Relaxed crystal structures

KCu2Ge (R-3m), relaxed in r2SCAN:
{"group": "R-3m", "cell": {"a": 4.192, "c": 17.771}, "sites": [["K", "3a", 0, 0, 0], ["Cu", "6c", 0, 0, 0.1781], ["Ge", "3b", 0, 0, 0.5]]}

RbCu2Si (R-3m), relaxed in r2SCAN:
{"group": "R-3m", "cell": {"a": 4.123, "c": 18.642}, "sites": [["Rb", "3a", 0, 0, 0], ["Cu", "6c", 0, 0, 0.1765], ["Si", "3b", 0, 0, 0.5]]}

RbCu2P (R-3m), relaxed in r2SCAN:
{"group": "R-3m", "cell": {"a": 4.099, "c": 17.983}, "sites": [["Rb", "3a", 0, 0, 0], ["Cu", "6c", 0, 0, 0.179], ["P", "3b", 0, 0, 0.5]]}

RbCu2Si (P-6m2), relaxed in r2SCAN:
{"group": "P-6m2", "cell": {"a": 4.141, "c": 6.31}, "sites": [["Rb", "1d", "1/3", "2/3", 0.5], ["Cu", "1c", "1/3", "2/3", 0], ["Cu", "1e", "2/3", "1/3", 0], ["Si", "1a", 0, 0, 0]]}

RbCu2Si (P-6m2), relaxed in PBE:
{"group": "P-6m2", "cell": {"a": 4.187, "c": 6.386}, "sites": [["Rb", "1d", "1/3", "2/3", 0.5], ["Cu", "1c", "1/3", "2/3", 0], ["Cu", "1e", "2/3", "1/3", 0], ["Si", "1a", 0, 0, 0]]}
